Relaxed surfaces of Y5Ru2O12 (C2/m)

Miller indices refer to the conventional cell with roughly a = 12.3 Å, b = 5.8 Å, c = 7.3 Å, beta = 107.5°. A slab's termination, or an adsorbate's site, needn't be the most stable one. Unless it was free, the lattice is the bulk crystal's, which may come from another functional.

A (11-2) slab with OH added as an adsorbate (1 H, 49 O, 8 Ru and 20 Y atoms, net moment 1 μB), relaxed in r2SCAN with the first 20 atoms held:
78
Lattice="6.7992 0 0 0.1208 11.8213 0 0 0 26.9722" pbc="T T F"
O 1.381 2.309 6.416
O 5.502 1.518 6.776
O 2.135 11.39 6.799
Ru 0.411 0.627 6.916
O 5.347 5.608 6.956
O 2.165 7.44 7.008
O 6.327 10.774 7.072
Y 4.784 3.543 7.577
Y 0.659 5.929 7.635
Y 4.305 7.491 7.635
Y 1.305 9.4 7.703
Y 4.288 11.609 7.695
O 2.594 4.415 7.996
Ru 1.608 2.668 8.277
O 3.33 1.8 8.413
O 6.791 3.738 8.44
O 6.515 7.794 8.39
O 3.528 9.548 8.368
O 0.628 1.01 8.757
O 3.829 6.564 9.511
O 4.499 3.862 9.876
O 1.153 5.813 9.879
O 1.065 9.859 9.897
O 4.753 11.656 9.907
Ru 2.873 4.902 9.952
O 1.898 3.202 10.285
Y 0.328 7.808 10.598
Y 3.227 10.064 10.592
Y 6.798 0.006 10.691
Y 3.699 1.76 10.746
Y 6.598 4.02 10.799
O 5.038 8.639 11.117
O 2.178 0.165 11.424
Ru 4.033 6.898 11.43
O 5.861 1.961 11.463
O 5.748 6.027 11.499
O 2.434 7.973 11.484
O 3.06 5.245 11.885
O 6.315 10.805 12.592
O 3.401 2.271 13.002
O 0.284 4.068 13.042
O 0.144 8.085 12.981
Ru 5.342 9.153 13.04
O 3.631 10.029 12.967
O 4.34 7.417 13.353
Y 2.672 0.216 13.66
Y 5.559 2.481 13.711
Y 2.446 4.205 13.831
Y 6.152 5.99 13.865
Y 2.249 8.244 13.861
O 0.579 1.054 14.184
Ru 6.513 11.16 14.519
O 4.767 0.376 14.586
O 4.637 4.394 14.557
O 1.508 6.2 14.565
O 1.425 10.246 14.58
O 5.554 9.504 14.954
O 1.829 3.185 15.77
O 2.471 0.478 16.024
O 5.927 2.425 16.05
O 5.851 6.515 16.094
O 2.866 8.268 16.071
Ru 0.87 1.582 16.184
O 6.795 11.657 16.465
Y 5.122 4.439 16.759
Y 1.262 6.669 16.754
Y 5.074 8.57 16.831
Y 1.929 10.127 16.827
Y 4.471 0.705 16.886
O 3.072 5.298 17.293
O 0.412 8.63 17.445
O 4.039 10.456 17.509
O 3.791 2.734 17.723
O 0.464 4.686 17.653
Ru 2.114 3.713 17.784
O 1.1 1.946 17.969
O 2.236 3.968 19.664
H 2.993 3.453 19.97

A (11-2) slab with O added as an adsorbate (49 O, 8 Ru and 20 Y atoms, net moment 2 μB), relaxed in r2SCAN with the first 20 atoms held:
77
Lattice="6.7992 0 0 0.1208 11.8213 0 0 0 26.9722" pbc="T T F"
O 1.381 2.309 6.416
O 5.502 1.518 6.776
O 2.135 11.39 6.799
Ru 0.411 0.627 6.916
O 5.347 5.608 6.956
O 2.165 7.44 7.008
O 6.327 10.774 7.072
Y 4.784 3.543 7.577
Y 0.659 5.929 7.635
Y 4.305 7.491 7.635
Y 1.305 9.4 7.703
Y 4.288 11.609 7.695
O 2.594 4.415 7.996
Ru 1.608 2.668 8.277
O 3.33 1.8 8.413
O 6.791 3.738 8.44
O 6.515 7.794 8.39
O 3.528 9.548 8.368
O 0.628 1.01 8.757
O 3.829 6.564 9.511
O 4.499 3.861 9.875
Ru 2.873 4.903 9.948
O 1.153 5.814 9.878
O 1.066 9.858 9.899
O 4.753 11.655 9.909
O 1.899 3.204 10.286
Y 0.33 7.809 10.6
Y 3.228 10.065 10.595
Y 6.798 0.003 10.697
Y 3.702 1.757 10.747
Y 6.594 4.019 10.796
O 5.043 8.644 11.121
O 2.176 0.164 11.429
Ru 4.037 6.903 11.429
O 5.865 1.957 11.467
O 5.749 6.031 11.499
O 2.435 7.976 11.488
O 3.063 5.25 11.876
O 6.324 10.805 12.609
O 3.412 2.267 12.992
O 0.266 4.077 13.031
O 0.146 8.079 12.988
Ru 5.347 9.154 13.046
O 3.634 10.029 12.974
O 4.343 7.416 13.356
Y 2.669 0.216 13.669
Y 5.558 2.48 13.72
Y 2.444 4.202 13.796
Y 6.149 5.988 13.87
Y 2.254 8.242 13.864
O 0.564 1.042 14.213
Ru 6.512 11.156 14.546
O 4.762 0.366 14.591
O 4.626 4.4 14.568
O 1.512 6.194 14.569
O 1.427 10.234 14.591
O 5.557 9.49 14.965
O 1.769 3.129 15.613
O 2.469 0.471 16.024
O 5.889 2.419 16.071
O 5.858 6.482 16.133
O 2.883 8.244 16.085
Ru 0.893 1.635 16.165
O 6.798 11.668 16.483
Y 5.124 4.412 16.762
Y 1.279 6.644 16.752
Y 5.086 8.571 16.842
Y 1.929 10.121 16.826
Y 4.455 0.703 16.877
O 3.044 5.227 17.456
O 0.425 8.609 17.453
O 4.04 10.451 17.513
O 3.728 2.784 17.705
O 0.548 4.661 17.674
O 1.182 2.091 17.951
Ru 2.144 3.744 18.246
O 2.219 3.907 19.881

A (11-2) slab (48 O, 8 Ru and 20 Y atoms), relaxed in r2SCAN with the first 20 atoms held:
76
Lattice="6.7992 0 0 0.1208 11.8213 0 0 0 26.9722" pbc="T T F"
O 1.381 2.309 6.416
O 5.502 1.518 6.776
O 2.135 11.39 6.799
Ru 0.411 0.627 6.916
O 5.347 5.608 6.956
O 2.165 7.44 7.008
O 6.327 10.774 7.072
Y 4.784 3.543 7.577
Y 0.659 5.929 7.635
Y 4.305 7.491 7.635
Y 1.305 9.4 7.703
Y 4.288 11.609 7.695
O 2.594 4.415 7.996
Ru 1.608 2.668 8.277
O 3.33 1.8 8.413
O 6.791 3.738 8.44
O 6.515 7.794 8.39
O 3.528 9.548 8.368
O 0.628 1.01 8.757
O 3.829 6.564 9.511
O 4.5 3.862 9.875
O 1.153 5.814 9.878
O 1.065 9.858 9.899
O 4.753 11.655 9.908
Ru 2.874 4.903 9.95
O 1.899 3.203 10.285
Y 0.327 7.808 10.6
Y 3.227 10.063 10.593
Y 6.796 0.002 10.695
Y 3.702 1.76 10.743
Y 6.599 4.022 10.797
O 5.039 8.642 11.12
O 2.176 0.165 11.423
Ru 4.034 6.899 11.43
O 5.865 1.961 11.462
O 5.749 6.029 11.501
O 2.432 7.972 11.488
O 3.063 5.246 11.881
O 6.306 10.809 12.604
O 3.412 2.269 12.991
O 0.279 4.073 13.035
O 0.142 8.083 12.988
Ru 5.339 9.151 13.045
O 3.625 10.027 12.973
O 4.338 7.412 13.357
Y 2.665 0.218 13.656
Y 5.565 2.481 13.705
Y 2.451 4.198 13.822
Y 6.154 5.988 13.871
Y 2.247 8.241 13.865
O 0.565 1.032 14.188
Ru 6.498 11.152 14.539
O 4.756 0.382 14.599
O 4.645 4.39 14.581
O 1.515 6.195 14.582
O 1.41 10.235 14.588
O 5.54 9.493 14.965
O 1.821 3.152 15.686
O 2.448 0.457 16.002
O 5.951 2.414 16.049
O 5.865 6.515 16.106
O 2.862 8.266 16.084
Ru 0.869 1.576 16.17
O 6.765 11.635 16.491
Y 5.158 4.447 16.789
Y 1.268 6.677 16.77
Y 5.065 8.572 16.841
Y 1.91 10.126 16.83
Y 4.456 0.706 16.884
O 3.123 5.336 17.436
O 0.407 8.62 17.47
O 4.02 10.462 17.519
O 3.853 2.774 17.753
Ru 2.15 3.737 17.814
O 0.488 4.724 17.751
O 1.267 1.982 17.935

A (11-2) slab with O2H added as an adsorbate (1 H, 50 O, 8 Ru and 20 Y atoms, net moment 1 μB), relaxed in r2SCAN with the first 20 atoms held:
79
Lattice="6.7992 0 0 0.1208 11.8213 0 0 0 26.9722" pbc="T T F"
O 1.381 2.309 6.416
O 5.502 1.518 6.776
O 2.135 11.39 6.799
Ru 0.411 0.627 6.916
O 5.347 5.608 6.956
O 2.165 7.44 7.008
O 6.327 10.774 7.072
Y 4.784 3.543 7.577
Y 0.659 5.929 7.635
Y 4.305 7.491 7.635
Y 1.305 9.4 7.703
Y 4.288 11.609 7.695
O 2.594 4.415 7.996
Ru 1.608 2.668 8.277
O 3.33 1.8 8.413
O 6.791 3.738 8.44
O 6.515 7.794 8.39
O 3.528 9.548 8.368
O 0.628 1.01 8.757
O 3.829 6.564 9.511
O 4.499 3.863 9.876
O 1.153 5.813 9.879
O 1.066 9.859 9.897
O 4.753 11.658 9.906
Ru 2.873 4.902 9.955
O 1.898 3.201 10.285
Y 0.328 7.809 10.596
Y 3.229 10.064 10.589
Y -0.001 0.008 10.691
Y 3.697 1.761 10.745
Y 6.601 4.02 10.799
O 5.037 8.635 11.112
O 2.18 0.166 11.42
Ru 4.03 6.894 11.43
O 5.856 1.964 11.46
O 5.749 6.024 11.499
O 2.434 7.971 11.484
O 3.058 5.241 11.893
O 6.313 10.802 12.582
O 3.394 2.276 13.011
O 0.29 4.066 13.048
O 0.145 8.086 12.976
Ru 5.341 9.151 13.033
O 3.631 10.027 12.962
O 4.339 7.415 13.354
Y 2.668 0.215 13.653
Y 5.555 2.481 13.703
Y 2.446 4.203 13.865
Y 6.158 5.992 13.851
Y 2.251 8.25 13.853
O 0.569 1.044 14.139
Ru 6.51 11.159 14.511
O 4.762 0.375 14.583
O 4.647 4.4 14.559
O 1.508 6.209 14.562
O 1.431 10.25 14.577
O 5.557 9.501 14.95
O 1.827 3.247 15.861
O 2.47 0.506 16.023
O 5.918 2.43 16.038
Ru 0.858 1.582 16.13
O 5.87 6.507 16.093
O 2.866 8.275 16.073
O 6.777 11.636 16.456
Y 1.263 6.69 16.745
Y 5.165 4.449 16.751
Y 5.071 8.582 16.824
Y 1.918 10.142 16.817
Y 4.482 0.697 16.877
O 3.088 5.296 17.218
O 0.409 8.637 17.441
O 4.035 10.463 17.497
O 3.843 2.772 17.78
Ru 2.189 3.734 17.838
O 0.483 4.786 17.844
O 1.15 2.107 17.891
H 0.526 4.642 19.449
O 2.213 3.937 19.72
O 1.019 4.351 20.288

A (11-2) slab with O2H added as an adsorbate (1 H, 50 O, 8 Ru and 20 Y atoms, net moment 1 μB), relaxed in r2SCAN with the first 20 atoms held:
79
Lattice="6.7992 0 0 0.1208 11.8213 0 0 0 26.9722" pbc="T T F"
O 1.381 2.309 6.416
O 5.502 1.518 6.776
O 2.135 11.39 6.799
Ru 0.411 0.627 6.916
O 5.347 5.608 6.956
O 2.165 7.44 7.008
O 6.327 10.774 7.072
Y 4.784 3.543 7.577
Y 0.659 5.929 7.635
Y 4.305 7.491 7.635
Y 1.305 9.4 7.703
Y 4.288 11.609 7.695
O 2.594 4.415 7.996
Ru 1.608 2.668 8.277
O 3.33 1.8 8.413
O 6.791 3.738 8.44
O 6.515 7.794 8.39
O 3.528 9.548 8.368
O 0.628 1.01 8.757
O 3.829 6.564 9.511
O 4.498 3.859 9.875
Ru 2.873 4.904 9.943
O 1.154 5.814 9.877
O 1.065 9.857 9.9
O 4.749 11.653 9.912
O 1.899 3.205 10.286
Y 0.33 7.809 10.605
Y 3.225 10.064 10.602
Y 6.917 11.818 10.698
Y 3.698 1.752 10.75
Y 6.593 4.018 10.795
O 5.043 8.65 11.128
O 2.171 0.16 11.44
Ru 4.038 6.911 11.428
O 5.867 1.952 11.466
O 5.748 6.031 11.497
O 2.434 7.975 11.49
O 3.064 5.257 11.867
O 6.322 10.812 12.621
O 3.411 2.254 12.99
O 0.281 4.061 13.024
O 0.143 8.084 12.991
O 3.63 10.029 12.983
Ru 5.345 9.159 13.057
O 4.339 7.419 13.357
Y 2.671 0.215 13.687
Y 5.572 2.459 13.712
Y 2.452 4.221 13.754
Y 6.147 5.982 13.871
Y 2.244 8.228 13.89
O 0.584 1.039 14.259
O 4.631 4.369 14.52
O 4.764 0.364 14.612
O 1.493 6.182 14.569
O 1.427 10.232 14.613
Ru 6.521 11.154 14.56
O 5.55 9.492 14.973
O 1.841 3.134 15.612
O 2.457 0.466 16.071
O 5.945 2.403 16.067
O 5.805 6.489 16.098
O 2.837 8.223 16.099
Ru 0.893 1.61 16.253
O 6.809 11.654 16.5
Y 5.018 4.392 16.717
Y 1.227 6.602 16.789
Y 5.053 8.534 16.838
Y 4.48 0.648 16.906
Y 1.905 10.09 16.864
O 2.956 5.159 17.202
O 0.355 4.543 17.487
O 0.384 8.585 17.475
O 4.019 10.41 17.524
O 3.703 2.634 17.591
Ru 1.975 3.524 17.572
O 1.033 1.834 18.117
O 2.148 4.034 19.442
O 1.766 5.397 19.673
H 0.901 5.264 20.09

A (11-2) slab with O2H added as an adsorbate (1 H, 50 O, 8 Ru and 20 Y atoms, net moment 1 μB), relaxed in r2SCAN with the first 20 atoms held:
79
Lattice="6.7992 0 0 0.1208 11.8213 0 0 0 26.9722" pbc="T T F"
O 1.381 2.309 6.416
O 5.502 1.518 6.776
O 2.135 11.39 6.799
Ru 0.411 0.627 6.916
O 5.347 5.608 6.956
O 2.165 7.44 7.008
O 6.327 10.774 7.072
Y 4.784 3.543 7.577
Y 0.659 5.929 7.635
Y 4.305 7.491 7.635
Y 1.305 9.4 7.703
Y 4.288 11.609 7.695
O 2.594 4.415 7.996
Ru 1.608 2.668 8.277
O 3.33 1.8 8.413
O 6.791 3.738 8.44
O 6.515 7.794 8.39
O 3.528 9.548 8.368
O 0.628 1.01 8.757
O 3.829 6.564 9.511
O 4.499 3.861 9.876
O 1.153 5.813 9.879
O 1.065 9.859 9.897
O 4.752 11.657 9.908
Ru 2.873 4.902 9.952
O 1.898 3.202 10.286
Y 0.328 7.809 10.598
Y 3.227 10.065 10.592
Y 6.798 0.007 10.691
Y 3.699 1.76 10.747
Y 6.598 4.019 10.799
O 5.038 8.639 11.118
O 2.178 0.166 11.426
Ru 4.033 6.897 11.429
O 5.859 1.961 11.465
O 5.749 6.027 11.499
O 2.434 7.973 11.484
O 3.06 5.245 11.886
O 6.315 10.805 12.593
O 3.401 2.271 13.006
O 0.285 4.067 13.042
O 0.144 8.086 12.979
Ru 5.342 9.152 13.04
O 3.631 10.029 12.968
O 4.34 7.417 13.353
Y 2.67 0.218 13.663
Y 5.559 2.481 13.713
Y 2.448 4.205 13.835
Y 6.154 5.989 13.86
Y 2.249 8.247 13.857
O 0.577 1.055 14.186
Ru 6.513 11.159 14.519
O 4.767 0.374 14.591
O 4.64 4.394 14.557
O 1.51 6.202 14.56
O 1.426 10.249 14.582
O 5.557 9.5 14.955
O 1.812 3.198 15.774
O 2.47 0.484 16.027
O 5.921 2.425 16.058
O 5.86 6.507 16.091
O 2.867 8.268 16.066
Ru 0.862 1.579 16.189
O 6.796 11.656 16.468
Y 1.274 6.671 16.749
Y 5.12 4.449 16.761
Y 5.074 8.562 16.83
Y 1.929 10.125 16.828
Y 4.473 0.689 16.888
O 3.075 5.309 17.274
O 0.413 8.627 17.438
O 4.042 10.449 17.5
O 3.78 2.729 17.708
O 0.448 4.705 17.736
Ru 2.134 3.699 17.771
O 1.103 1.943 17.971
H 0.744 5.063 19.486
O 2.298 4.036 19.641
O 1.474 5.057 20.153
